Relaxed surfaces of RhAuZn2 (P4/mmm)

Miller indices refer to the conventional cell with roughly a = 4.1 Å, c = 3.5 Å. A slab's termination, or an adsorbate's site, needn't be the most stable one. Unless it was free, the lattice is the bulk crystal's, which may come from another functional.

A (111) slab (4 Au, 4 Rh and 8 Zn atoms), relaxed in r2SCAN:
16
Lattice="5.3434 0 0 2.2641 4.84 0 0 0 20.9787" pbc="T T F"
Au 3.681 2.342 7.109
Zn 6.356 2.371 7.101
Zn 4.841 4.753 7.101
Rh 7.467 4.751 7.372
Au 1.531 0.974 9.361
Zn 4.171 0.984 9.409
Zn 2.658 3.361 9.409
Rh 5.312 3.38 9.396
Rh 3.111 1.979 11.583
Zn 5.765 1.998 11.569
Zn 4.252 4.375 11.569
Au 6.892 4.385 11.618
Rh 0.955 0.608 13.606
Zn 3.582 0.606 13.878
Zn 2.066 2.988 13.878
Au 4.741 3.016 13.869

A (111) slab with C added as an adsorbate (4 Au, 1 C, 4 Rh and 8 Zn atoms), relaxed in r2SCAN with the first 8 atoms held:
17
Lattice="5.3434 0 0 2.2641 4.84 0 0 0 20.9787" pbc="T T F"
Au 3.681 2.342 5.859
Zn 6.356 2.371 5.851
Zn 4.841 4.753 5.851
Rh 7.467 4.751 6.122
Au 1.531 0.974 8.111
Rh 5.312 3.38 8.146
Zn 4.171 0.984 8.159
Zn 2.658 3.361 8.159
Rh 3.091 1.967 10.327
Zn 5.767 1.983 10.295
Zn 4.239 4.383 10.295
Au 6.889 4.383 10.393
Rh 0.993 0.632 12.456
Au 4.765 3.032 12.514
Zn 3.487 0.687 12.784
Zn 2.1 2.867 12.784
C 7.407 4.712 13.547

A (111) slab with C added as an adsorbate (4 Au, 1 C, 4 Rh and 8 Zn atoms), relaxed in r2SCAN with the first 8 atoms held:
17
Lattice="5.3434 0 0 2.2641 4.84 0 0 0 20.9787" pbc="T T F"
Au 3.681 2.342 5.859
Zn 6.356 2.371 5.851
Zn 4.841 4.753 5.851
Rh 7.467 4.751 6.122
Au 1.531 0.974 8.111
Rh 5.312 3.38 8.146
Zn 4.171 0.984 8.159
Zn 2.658 3.361 8.159
Rh 3.062 1.958 10.325
Zn 5.714 1.997 10.308
Zn 4.262 4.342 10.323
Au 6.927 4.35 10.386
Rh 0.916 0.411 12.522
Zn 3.539 0.506 12.52
Au 4.716 2.828 12.748
Zn 1.928 2.677 12.838
C 3.172 3.974 13.74

A (111) slab with C added as an adsorbate (4 Au, 1 C, 4 Rh and 8 Zn atoms), relaxed in r2SCAN with the first 8 atoms held:
17
Lattice="5.3434 0 0 2.2641 4.84 0 0 0 20.9787" pbc="T T F"
Au 3.681 2.342 5.859
Zn 6.356 2.371 5.851
Zn 4.841 4.753 5.851
Rh 7.467 4.751 6.122
Au 1.531 0.974 8.111
Rh 5.312 3.38 8.146
Zn 4.171 0.984 8.159
Zn 2.658 3.361 8.159
Rh 3.107 2.012 10.311
Zn 5.758 2.057 10.32
Zn 4.349 4.384 10.318
Au 7.025 4.404 10.417
Rh 1.345 1.012 12.484
Zn 4.006 1.044 12.498
Au 5.195 3.447 12.836
Zn 2.666 3.656 13.015
C 1.493 2.269 13.714

A (111) slab with CH3 added as an adsorbate (4 Au, 1 C, 3 H, 4 Rh and 8 Zn atoms), relaxed in r2SCAN with the first 8 atoms held:
20
Lattice="5.3434 0 0 2.2641 4.84 0 0 0 20.9787" pbc="T T F"
Au 3.681 2.342 5.859
Zn 6.356 2.371 5.851
Zn 4.841 4.753 5.851
Rh 7.467 4.751 6.122
Au 1.531 0.974 8.111
Rh 5.312 3.38 8.146
Zn 4.171 0.984 8.159
Zn 2.658 3.361 8.159
Rh 3.108 1.977 10.332
Zn 5.777 1.993 10.337
Zn 4.252 4.388 10.338
Au 6.924 4.405 10.343
Rh 0.915 0.582 12.509
Zn 3.55 0.563 12.599
Zn 2.013 2.976 12.599
Au 4.686 2.982 12.608
C 1.225 0.778 14.62
H 2.116 1.327 14.935
H 5.699 1.287 15.034
H 3.553 4.613 15.035

A (111) slab with CH3 added as an adsorbate (4 Au, 1 C, 3 H, 4 Rh and 8 Zn atoms), relaxed in r2SCAN with the first 8 atoms held:
20
Lattice="5.3434 0 0 2.2641 4.84 0 0 0 20.9787" pbc="T T F"
Au 3.681 2.342 5.859
Zn 6.356 2.371 5.851
Zn 4.841 4.753 5.851
Rh 7.467 4.751 6.122
Au 1.531 0.974 8.111
Rh 5.312 3.38 8.146
Zn 4.171 0.984 8.159
Zn 2.658 3.361 8.159
Zn 5.747 2.023 10.34
Zn 4.268 4.349 10.341
Au 6.907 4.395 10.327
Rh 3.123 1.988 10.358
Rh 0.95 0.605 12.332
Zn 3.565 0.566 12.543
Zn 2.024 2.992 12.543
Au 4.639 2.951 12.819
C 4.987 3.156 14.917
H 5.869 2.591 15.207
H 5.105 4.201 15.189
H 4.105 2.744 15.404
